Relaxed surfaces of Pt3Ni2 (I4/mmm)

Miller indices refer to the conventional cell with roughly a = 2.7 Å, c = 18.2 Å. A slab's termination, or an adsorbate's site, needn't be the most stable one. Unless it was free, the lattice is the bulk crystal's, which may come from another functional.

A (105) slab (8 Ni and 12 Pt atoms, net moment 12.3 μB), relaxed in r2SCAN:
20
Lattice="2.729 0 0 -1.3645 11.3846 0 0 0 20.9278" pbc="T T F"
Ni 1.364 0.565 7.13
Pt 0 2.81 7.139
Pt 1.364 5.244 7.244
Pt 1.364 9.729 7.22
Ni 0 7.427 7.264
Pt 0 1.191 9.282
Ni 0 10.348 9.316
Ni 0 5.862 9.358
Pt 1.364 8.113 9.413
Pt 1.364 3.642 9.507
Pt 1.364 10.95 11.421
Pt 1.364 6.479 11.514
Pt 1.364 2.016 11.646
Ni 0 4.244 11.612
Ni 0 8.73 11.57
Pt 1.364 4.863 13.708
Ni 0 7.165 13.663
Pt 1.364 9.348 13.684
Pt 1.364 0.398 13.789
Ni 0 2.642 13.798

A (105) slab with H added as an adsorbate (1 H, 24 Ni and 36 Pt atoms, net moment 36.8 μB), relaxed in r2SCAN with the first 30 atoms held:
61
Lattice="8.1869 0 0 -1.3645 11.3846 0 0 0 20.9278" pbc="T T F"
Ni 1.364 0.565 5.88
Ni 4.093 0.565 5.88
Ni 6.822 0.565 5.88
Pt 0 2.81 5.889
Pt 2.729 2.81 5.889
Pt 5.458 2.81 5.889
Pt 1.364 5.244 5.994
Pt 4.093 5.244 5.994
Pt 6.822 5.244 5.994
Ni 0 7.427 6.014
Ni 2.729 7.427 6.014
Ni 5.458 7.427 6.014
Pt 1.364 9.729 5.97
Pt 4.093 9.729 5.97
Pt 6.822 9.729 5.97
Pt 0 1.191 8.032
Pt 2.729 1.191 8.032
Pt 5.458 1.191 8.032
Ni 0 5.862 8.108
Ni 2.729 5.862 8.108
Ni 5.458 5.862 8.108
Ni 0 10.348 8.066
Ni 2.729 10.348 8.066
Ni 5.458 10.348 8.066
Pt 1.364 8.113 8.163
Pt 4.093 8.113 8.163
Pt 6.822 8.113 8.163
Pt 1.364 3.642 8.257
Pt 4.093 3.642 8.257
Pt 6.822 3.642 8.257
Pt 1.364 10.952 10.175
Pt 4.089 10.953 10.179
Pt 6.827 10.954 10.179
Pt 1.364 6.473 10.26
Pt 4.092 6.474 10.262
Pt 6.822 6.486 10.266
Ni 0.004 8.728 10.318
Ni 2.726 8.727 10.32
Ni 5.454 8.73 10.317
Pt 1.369 2.013 10.4
Pt 4.092 2.012 10.397
Pt 6.823 2.022 10.397
Ni -0.002 4.245 10.361
Ni 2.728 4.24 10.357
Ni 5.46 4.245 10.36
Ni 2.73 7.149 12.412
Ni 5.455 7.146 12.417
Ni -0.002 7.151 12.415
Pt 1.363 9.318 12.434
Pt 4.092 9.324 12.434
Pt 6.819 9.327 12.434
Pt 6.822 0.377 12.527
Ni -0.041 2.644 12.542
Ni 5.502 2.643 12.539
Ni 2.719 2.667 12.543
Pt 4.094 4.846 12.456
Pt 1.359 4.85 12.458
Pt 6.821 4.88 12.465
Pt 1.322 0.368 12.58
Pt 4.135 0.372 12.58
H 2.727 0.898 13.489

A (105) slab with H added as an adsorbate (1 H, 24 Ni and 36 Pt atoms, net moment 37 μB), relaxed in r2SCAN with the first 30 atoms held:
61
Lattice="8.1869 0 0 -1.3645 11.3846 0 0 0 20.9278" pbc="T T F"
Ni 1.364 0.565 5.88
Ni 4.093 0.565 5.88
Ni 6.822 0.565 5.88
Pt 0 2.81 5.889
Pt 2.729 2.81 5.889
Pt 5.458 2.81 5.889
Pt 1.364 5.244 5.994
Pt 4.093 5.244 5.994
Pt 6.822 5.244 5.994
Ni 0 7.427 6.014
Ni 2.729 7.427 6.014
Ni 5.458 7.427 6.014
Pt 1.364 9.729 5.97
Pt 4.093 9.729 5.97
Pt 6.822 9.729 5.97
Pt 0 1.191 8.032
Pt 2.729 1.191 8.032
Pt 5.458 1.191 8.032
Ni 0 5.862 8.108
Ni 2.729 5.862 8.108
Ni 5.458 5.862 8.108
Ni 0 10.348 8.066
Ni 2.729 10.348 8.066
Ni 5.458 10.348 8.066
Pt 1.364 8.113 8.163
Pt 4.093 8.113 8.163
Pt 6.822 8.113 8.163
Pt 1.364 3.642 8.257
Pt 4.093 3.642 8.257
Pt 6.822 3.642 8.257
Pt 1.363 10.947 10.167
Pt 4.093 10.946 10.168
Pt 6.823 10.946 10.167
Pt 1.364 6.479 10.279
Pt 4.092 6.464 10.258
Pt 6.823 6.47 10.261
Ni -0.003 8.724 10.318
Ni 2.737 8.723 10.319
Ni 5.452 8.72 10.32
Pt 1.364 2.033 10.425
Pt 4.091 2.014 10.397
Pt 6.825 2.015 10.398
Ni 0.003 4.248 10.356
Ni 2.726 4.246 10.356
Ni 5.458 4.239 10.356
Ni -0.007 7.149 12.41
Ni 2.738 7.149 12.409
Ni 5.455 7.141 12.412
Pt 1.366 9.326 12.434
Pt 4.094 9.331 12.433
Pt 6.818 9.322 12.434
Pt 1.364 0.342 12.523
Pt 4.095 0.366 12.531
Pt 6.821 0.372 12.532
Ni 5.456 2.624 12.546
Pt 4.104 4.842 12.452
Pt 6.812 4.843 12.452
Pt 1.364 4.896 12.495
Ni 0.015 2.601 12.56
Ni 2.715 2.6 12.56
H 1.365 3.431 13.433

A (105) slab with H added as an adsorbate (1 H, 24 Ni and 36 Pt atoms, net moment 36.8 μB), relaxed in r2SCAN with the first 30 atoms held:
61
Lattice="8.1869 0 0 -1.3645 11.3846 0 0 0 20.9278" pbc="T T F"
Ni 1.364 0.565 5.88
Ni 4.093 0.565 5.88
Ni 6.822 0.565 5.88
Pt 0 2.81 5.889
Pt 2.729 2.81 5.889
Pt 5.458 2.81 5.889
Pt 1.364 5.244 5.994
Pt 4.093 5.244 5.994
Pt 6.822 5.244 5.994
Ni 0 7.427 6.014
Ni 2.729 7.427 6.014
Ni 5.458 7.427 6.014
Pt 1.364 9.729 5.97
Pt 4.093 9.729 5.97
Pt 6.822 9.729 5.97
Pt 0 1.191 8.032
Pt 2.729 1.191 8.032
Pt 5.458 1.191 8.032
Ni 0 5.862 8.108
Ni 2.729 5.862 8.108
Ni 5.458 5.862 8.108
Ni 0 10.348 8.066
Ni 2.729 10.348 8.066
Ni 5.458 10.348 8.066
Pt 1.364 8.113 8.163
Pt 4.093 8.113 8.163
Pt 6.822 8.113 8.163
Pt 1.364 3.642 8.257
Pt 4.093 3.642 8.257
Pt 6.822 3.642 8.257
Pt 1.361 10.948 10.186
Pt 4.093 10.944 10.171
Pt 6.825 10.947 10.186
Pt 1.363 6.466 10.262
Pt 4.093 6.47 10.264
Pt 6.822 6.469 10.262
Ni 0 8.721 10.32
Ni 2.724 8.723 10.323
Ni 5.462 8.723 10.325
Pt 1.364 1.987 10.388
Pt 4.091 2.01 10.398
Pt 6.824 2.009 10.398
Ni 0.004 4.229 10.362
Ni 2.725 4.229 10.362
Ni 5.457 4.236 10.361
Ni 0 7.138 12.412
Ni 2.728 7.138 12.414
Ni 5.458 7.138 12.415
Pt 1.367 9.318 12.437
Pt 4.092 9.32 12.434
Pt 6.818 9.319 12.437
Pt 4.106 0.37 12.539
Pt 6.81 0.37 12.539
Ni -0.012 2.621 12.542
Ni 2.74 2.62 12.542
Ni 5.456 2.624 12.549
Pt 1.363 4.837 12.457
Pt 4.092 4.844 12.459
Pt 6.822 4.843 12.459
Pt 1.364 0.353 12.622
H 1.366 0.334 14.173

A (105) slab with S added as an adsorbate (24 Ni, 36 Pt and 1 S atoms, net moment 36.2 μB), relaxed in r2SCAN with the first 30 atoms held:
61
Lattice="8.1869 0 0 -1.3645 11.3846 0 0 0 20.9278" pbc="T T F"
Ni 1.364 0.565 5.88
Ni 4.093 0.565 5.88
Ni 6.822 0.565 5.88
Pt 0 2.81 5.889
Pt 2.729 2.81 5.889
Pt 5.458 2.81 5.889
Pt 1.364 5.244 5.994
Pt 4.093 5.244 5.994
Pt 6.822 5.244 5.994
Ni 0 7.427 6.014
Ni 2.729 7.427 6.014
Ni 5.458 7.427 6.014
Pt 1.364 9.729 5.97
Pt 4.093 9.729 5.97
Pt 6.822 9.729 5.97
Pt 0 1.191 8.032
Pt 2.729 1.191 8.032
Pt 5.458 1.191 8.032
Ni 0 5.862 8.108
Ni 2.729 5.862 8.108
Ni 5.458 5.862 8.108
Ni 0 10.348 8.066
Ni 2.729 10.348 8.066
Ni 5.458 10.348 8.066
Pt 1.364 8.113 8.163
Pt 4.093 8.113 8.163
Pt 6.822 8.113 8.163
Pt 1.364 3.642 8.257
Pt 4.093 3.642 8.257
Pt 6.822 3.642 8.257
Pt 1.368 10.942 10.166
Pt 4.094 10.946 10.168
Pt 6.825 10.946 10.167
Pt 1.361 6.447 10.275
Pt 4.088 6.469 10.262
Pt 6.822 6.464 10.259
Ni 0.004 8.713 10.32
Ni 2.722 8.713 10.318
Ni 5.458 8.717 10.315
Pt 1.371 2.013 10.394
Pt 4.099 2.023 10.415
Pt 6.833 2.015 10.403
Ni 0.001 4.232 10.364
Ni 2.726 4.235 10.365
Ni 5.456 4.239 10.359
Ni 2.735 7.147 12.411
Ni 5.459 7.14 12.419
Ni -0.014 7.15 12.408
Pt 1.365 9.323 12.428
Pt 4.092 9.323 12.43
Pt 6.816 9.326 12.428
Pt 1.364 0.333 12.533
Pt 4.103 0.353 12.531
Pt 6.814 0.354 12.53
Pt 1.359 4.909 12.515
Pt 4.115 4.878 12.459
Pt 6.791 4.854 12.456
Ni -0.071 2.588 12.561
Ni 2.816 2.585 12.567
Ni 5.426 2.607 12.557
S 1.366 3.175 14.038

A (105) slab with S added as an adsorbate (24 Ni, 36 Pt and 1 S atoms, net moment 36.4 μB), relaxed in r2SCAN with the first 30 atoms held:
61
Lattice="8.1869 0 0 -1.3645 11.3846 0 0 0 20.9278" pbc="T T F"
Ni 1.364 0.565 5.88
Ni 4.093 0.565 5.88
Ni 6.822 0.565 5.88
Pt 0 2.81 5.889
Pt 2.729 2.81 5.889
Pt 5.458 2.81 5.889
Pt 1.364 5.244 5.994
Pt 4.093 5.244 5.994
Pt 6.822 5.244 5.994
Ni 0 7.427 6.014
Ni 2.729 7.427 6.014
Ni 5.458 7.427 6.014
Pt 1.364 9.729 5.97
Pt 4.093 9.729 5.97
Pt 6.822 9.729 5.97
Pt 0 1.191 8.032
Pt 2.729 1.191 8.032
Pt 5.458 1.191 8.032
Ni 0 5.862 8.108
Ni 2.729 5.862 8.108
Ni 5.458 5.862 8.108
Ni 0 10.348 8.066
Ni 2.729 10.348 8.066
Ni 5.458 10.348 8.066
Pt 1.364 8.113 8.163
Pt 4.093 8.113 8.163
Pt 6.822 8.113 8.163
Pt 1.364 3.642 8.257
Pt 4.093 3.642 8.257
Pt 6.822 3.642 8.257
Pt 1.364 10.952 10.182
Pt 4.086 10.965 10.195
Pt 6.829 10.966 10.196
Pt 1.364 6.47 10.257
Pt 4.093 6.475 10.26
Pt 6.822 6.492 10.264
Ni 0.006 8.732 10.315
Ni 2.725 8.731 10.317
Ni 5.454 8.737 10.312
Pt 1.371 2.013 10.397
Pt 4.087 2.014 10.397
Pt 6.822 2.033 10.399
Ni 2.728 4.237 10.362
Ni 0 4.251 10.357
Ni 5.458 4.251 10.356
Ni -0.008 7.141 12.418
Ni 2.737 7.147 12.414
Ni 5.456 7.144 12.418
Pt 1.364 9.289 12.428
Pt 4.096 9.316 12.43
Pt 6.817 9.315 12.43
Pt 6.822 0.375 12.534
Ni -0.08 2.66 12.528
Ni 2.727 2.71 12.542
Ni 5.539 2.658 12.529
Pt 1.36 4.869 12.457
Pt 4.095 4.869 12.456
Pt 6.82 4.901 12.463
Pt 1.29 0.35 12.604
Pt 4.167 0.353 12.602
S 2.73 1.263 14.092

A (105) slab with S added as an adsorbate (24 Ni, 36 Pt and 1 S atoms, net moment 36.2 μB), relaxed in r2SCAN with the first 30 atoms held:
61
Lattice="8.1869 0 0 -1.3645 11.3846 0 0 0 20.9278" pbc="T T F"
Ni 1.364 0.565 5.88
Ni 4.093 0.565 5.88
Ni 6.822 0.565 5.88
Pt 0 2.81 5.889
Pt 2.729 2.81 5.889
Pt 5.458 2.81 5.889
Pt 1.364 5.244 5.994
Pt 4.093 5.244 5.994
Pt 6.822 5.244 5.994
Ni 0 7.427 6.014
Ni 2.729 7.427 6.014
Ni 5.458 7.427 6.014
Pt 1.364 9.729 5.97
Pt 4.093 9.729 5.97
Pt 6.822 9.729 5.97
Pt 0 1.191 8.032
Pt 2.729 1.191 8.032
Pt 5.458 1.191 8.032
Ni 0 5.862 8.108
Ni 2.729 5.862 8.108
Ni 5.458 5.862 8.108
Ni 0 10.348 8.066
Ni 2.729 10.348 8.066
Ni 5.458 10.348 8.066
Pt 1.364 8.113 8.163
Pt 4.093 8.113 8.163
Pt 6.822 8.113 8.163
Pt 1.364 3.642 8.257
Pt 4.093 3.642 8.257
Pt 6.822 3.642 8.257
Pt 1.359 10.96 10.186
Pt 4.093 10.951 10.164
Pt 6.828 10.96 10.186
Pt 1.363 6.465 10.272
Pt 4.091 6.485 10.264
Pt 6.823 6.481 10.262
Ni 0.003 8.73 10.318
Ni 2.718 8.728 10.32
Ni 5.464 8.73 10.318
Pt 1.364 2.012 10.383
Pt 4.094 2.027 10.403
Pt 6.823 2.025 10.402
Ni -0.003 4.242 10.354
Ni 2.731 4.243 10.355
Ni 5.458 4.252 10.355
Ni 2.721 7.145 12.419
Ni 5.46 7.149 12.42
Ni 0.002 7.152 12.417
Pt 1.36 9.337 12.435
Pt 4.09 9.324 12.429
Pt 6.826 9.337 12.433
Pt 4.123 0.359 12.526
Pt 6.791 0.355 12.525
Ni -0.105 2.646 12.545
Ni 2.833 2.647 12.544
Pt 1.362 4.854 12.459
Pt 4.103 4.882 12.455
Pt 6.811 4.878 12.454
Ni 5.455 2.637 12.559
Pt 1.364 0.369 12.65
S 1.363 2.223 14.023
